Relaxed crystal structures

Ca2Fe3O8 (P-1), relaxed in r2SCAN+U:
{"group": "P-1", "cell": {"a": 4.945, "b": 6.239, "c": 6.28, "alpha": 118.71, "beta": 107.32, "gamma": 93.7}, "sites": [["Ca", "2i", 0.1602, 0.7292, 0.4462], ["Fe", "1a", 0, 0, 0], ["Fe", "2i", 0.4898, 0.2881, 0.0243], ["O", "2i", 0.097, 0.1013, 0.7904], ["O", "2i", 0.1312, 0.6707, 0.7983], ["O", "2i", 0.3872, 0.1675, 0.2172], ["O", "2i", 0.4592, 0.6433, 0.211]]}

Ca2FeNbO6 (P21/c), relaxed in r2SCAN+U:
{"group": "P2_1/c", "cell": {"a": 7.835, "b": 5.416, "c": 5.539, "beta": 89.63}, "sites": [["Ca", "4e", 0.2183, 0.9902, 0.0454], ["Fe", "2c", 0, 0, 0.5], ["Nb", "2d", 0.5, 0, 0.5], ["O", "4e", 0.2607, 0.0872, 0.475], ["O", "4e", 0.0397, 0.7118, 0.2871], ["O", "4e", 0.4501, 0.6973, 0.3007]]}

Ca2Hg2FeO5 (R3m), relaxed in r2SCAN+U:
{"group": "R3m", "cell": {"a": 3.513, "c": 89.668}, "sites": [["Fe", "3a", 0, 0, 0.1952], ["Fe", "3a", 0, 0, 0.8345], ["Ca", "3a", 0, 0, 0.895], ["Ca", "3a", 0, 0, 0.2984], ["Ca", "3a", 0, 0, 0.7017], ["Ca", "3a", 0, 0, 0.1346], ["Hg", "3a", 0, 0, 0.5967], ["Hg", "3a", 0, 0, 0.0001], ["Hg", "3a", 0, 0, 0.4038], ["Hg", "3a", 0, 0, 0.4326], ["O", "3a", 0, 0, 0.8581], ["O", "3a", 0, 0, 0.2152], ["O", "3a", 0, 0, 0.5748], ["O", "3a", 0, 0, 0.6186], ["O", "3a", 0, 0, 0.9781], ["O", "3a", 0, 0, 0.022], ["O", "3a", 0, 0, 0.3815], ["O", "3a", 0, 0, 0.4549], ["O", "3a", 0, 0, 0.8145], ["O", "3a", 0, 0, 0.1716]]}
